Relaxed point defects in AlIn2N3 (Cmc21)

Each is one defect in a periodic cell, named by the atoms that it adds and removes. Nearby atoms may have rearranged, and its site needn't be the most stable one. Unless it was free, the lattice is the bulk crystal's, which may come from another functional.

In in place of one N atom (Al12In25N35, charge +3, atomic moments summing to 0.7 μB), loosely relaxed in r2SCAN:
72
Lattice="-10.1019 0 0 -5.051 -8.8462 0 0 0 11.0033" pbc="T T T"
Al -11.814 -6.869 0.02
Al -8.396 -6.869 0.019
In -10.088 -3.942 0.009
In -6.722 -3.916 0
In -8.418 -0.942 0.024
In -5.036 -0.945 0.042
In -1.651 -0.944 0.012
In -5.069 -6.749 1.123
N -11.898 -6.943 1.922
N -8.322 -6.943 1.925
N -10.113 -3.781 2.14
N -6.763 -3.701 2.138
N -3.364 -3.721 2.139
N -8.412 -1.192 2.201
N -1.671 -1.189 2.193
N -5.043 -1.146 2.212
In -10.116 -7.888 2.747
In -11.8 -4.927 2.731
In -8.414 -4.92 2.728
Al -10.088 -2.019 2.761
Al -3.371 -1.955 2.764
Al -6.727 -1.95 2.762
In -5.073 -4.677 2.939
In -13.445 -8.035 2.976
In -6.8 -8.04 2.985
N -10.09 -2.007 4.645
N -6.709 -1.952 4.647
N -3.367 -1.953 4.646
N -10.106 -7.696 4.932
N -11.777 -5.134 4.864
N -8.402 -5.131 4.864
N -5.041 -5.105 5.049
N -13.483 -7.72 5.131
N -6.728 -7.719 5.122
Al -11.748 -6.868 5.532
Al -8.466 -6.865 5.529
In -10.093 -3.991 5.497
In -6.792 -3.918 5.496
In -3.292 -3.922 5.495
In -8.417 -1.055 5.534
In -1.656 -1.058 5.537
In -5.037 -0.948 5.531
Al -5.053 -6.879 5.657
N -11.725 -6.841 7.411
N -8.492 -6.838 7.407
N -10.113 -3.743 7.638
N -6.817 -3.689 7.625
N -3.306 -3.695 7.625
N -5.061 -6.88 7.703
N -8.412 -1.212 7.707
N -1.668 -1.211 7.709
N -5.039 -1.148 7.721
In -13.291 -8.01 8.078
In -6.931 -8.01 8.078
In -5.061 -4.655 8.101
In -10.109 -7.894 8.328
In -11.775 -4.89 8.294
In -8.444 -4.888 8.293
Al -10.09 -1.999 8.298
Al -6.724 -1.954 8.295
Al -3.357 -1.958 8.294
Al -5.054 -6.875 9.641
N -10.085 -1.962 10.172
N -6.722 -1.934 10.171
N -3.354 -1.935 10.173
N -5.036 -5.127 10.309
N -6.663 -7.651 10.378
N -13.55 -7.649 10.383
N -11.785 -5.106 10.428
N -8.388 -5.106 10.425
N -10.104 -7.672 10.505
In -3.354 -3.918 10.998

In in place of one N atom (Al12In25N35, charge +1, atomic moments summing to 0.6 μB), loosely relaxed in r2SCAN:
72
Lattice="-10.1019 0 0 -5.051 -8.8462 0 0 0 11.0033" pbc="T T T"
Al -11.829 -6.872 0.024
Al -8.39 -6.877 0.018
In -10.087 -3.934 0.016
In -6.699 -3.928 0.018
In -3.375 -3.925 0.009
In -8.42 -0.919 0.037
In -5.037 -0.949 0.037
In -1.651 -0.92 0.019
In -5.116 -6.752 1.201
N -11.921 -6.976 1.926
N -8.299 -6.98 1.928
N -10.107 -3.81 2.149
N -3.353 -3.7 2.149
N -6.759 -3.682 2.152
N -8.402 -1.219 2.202
N -1.675 -1.242 2.19
N -5.039 -1.146 2.209
In -10.12 -7.889 2.742
In -11.817 -4.951 2.717
In -8.387 -4.944 2.709
Al -10.08 -2.039 2.753
Al -3.365 -1.958 2.76
Al -6.724 -1.943 2.762
In -5.055 -4.736 2.909
In -6.714 -8.089 2.987
In -13.556 -8.036 2.996
N -10.082 -2.015 4.644
N -6.704 -1.937 4.648
N -3.366 -1.94 4.644
N -8.401 -5.133 4.85
N -10.106 -7.694 4.93
N -11.772 -5.14 4.859
N -6.731 -7.721 5.143
N -5.039 -5.093 5.083
N -13.472 -7.724 5.19
Al -11.747 -6.871 5.539
Al -8.462 -6.865 5.517
In -10.089 -4 5.499
In -6.79 -3.912 5.474
In -3.288 -3.918 5.476
In -1.649 -1.058 5.54
In -8.414 -1.049 5.542
In -5.034 -0.941 5.537
Al -5.051 -6.875 5.675
N -11.714 -6.828 7.417
N -8.504 -6.824 7.39
N -10.104 -3.74 7.646
N -6.823 -3.67 7.601
N -3.29 -3.675 7.602
N -5.069 -6.877 7.715
N -8.415 -1.205 7.713
N -1.664 -1.212 7.701
N -5.039 -1.141 7.73
In -13.304 -7.99 8.075
In -6.938 -8.001 8.077
In -5.056 -4.645 8.062
In -10.106 -7.878 8.337
In -11.778 -4.879 8.3
In -8.428 -4.885 8.297
Al -10.089 -1.993 8.3
Al -6.732 -1.95 8.298
Al -3.35 -1.954 8.295
Al -5.069 -6.852 9.688
N -5.036 -5.062 10.208
N -10.086 -1.955 10.174
N -6.73 -1.936 10.174
N -3.348 -1.937 10.173
N -6.722 -7.661 10.302
N -13.527 -7.645 10.338
N -11.786 -5.101 10.438
N -8.388 -5.105 10.434
N -10.112 -7.669 10.514

In in place of one N atom (Al12In25N35, charge -1, atomic moments summing to 0.6 μB), loosely relaxed in r2SCAN:
72
Lattice="-10.1019 0 0 -5.051 -8.8462 0 0 0 11.0033" pbc="T T T"
Al -5.057 -6.86 0.038
In -6.716 -3.879 0.007
In -3.365 -3.88 0.008
In -8.363 -0.953 0.021
In -1.7 -0.96 0.015
N -11.811 -6.865 1.862
N -8.434 -6.888 1.877
N -5.068 -6.883 1.915
In -5.039 -1.244 1.944
N -10.109 -3.745 2.149
N -6.801 -3.775 2.182
N -3.32 -3.783 2.171
N -1.545 -1.153 2.203
N -8.55 -1.145 2.205
In -13.463 -7.888 2.743
In -6.762 -7.899 2.749
In -11.768 -4.956 2.739
In -8.462 -4.963 2.736
In -5.05 -4.896 2.74
Al -10.095 -1.994 2.783
In -10.15 -7.73 2.91
Al -7.14 -2.098 2.933
Al -2.966 -2.114 2.902
N -10.088 -1.994 4.659
N -3.253 -2.027 4.735
N -6.827 -2.026 4.757
N -13.48 -7.687 4.939
N -6.734 -7.691 4.94
N -11.742 -5.142 4.883
N -8.424 -5.14 4.875
N -5.038 -5.134 4.873
N -10.104 -7.661 5.113
In -5.035 -0.993 5.376
Al -11.818 -6.876 5.549
Al -8.392 -6.875 5.548
Al -5.055 -6.885 5.514
In -10.087 -3.961 5.524
In -6.734 -4.024 5.507
In -3.339 -4.023 5.497
In -1.619 -0.929 5.546
In -8.461 -0.921 5.552
N -11.866 -6.856 7.411
N -8.359 -6.851 7.412
N -5.064 -6.89 7.402
N -6.741 -3.781 7.609
N -3.379 -3.777 7.597
N -5.043 -1.165 7.646
N -10.107 -3.733 7.665
N -8.444 -1.14 7.682
N -1.637 -1.139 7.678
In -10.115 -7.825 8.084
Al -6.781 -2.004 8.145
Al -3.303 -2.003 8.139
In -13.5 -7.892 8.3
In -6.731 -7.895 8.3
In -11.797 -4.892 8.283
In -8.421 -4.894 8.295
In -5.054 -4.909 8.269
Al -10.092 -1.964 8.291
N -6.83 -2.007 9.987
N -3.237 -2.01 9.974
N -10.082 -1.926 10.17
N -10.106 -7.575 10.265
N -11.787 -5.074 10.408
N -8.393 -5.077 10.426
N -5.041 -5.088 10.419
In -5.03 -0.914 10.448
N -13.478 -7.681 10.47
N -6.743 -7.682 10.475
Al -11.773 -6.861 10.983
Al -8.445 -6.865 10.988
In -10.096 -3.913 10.999
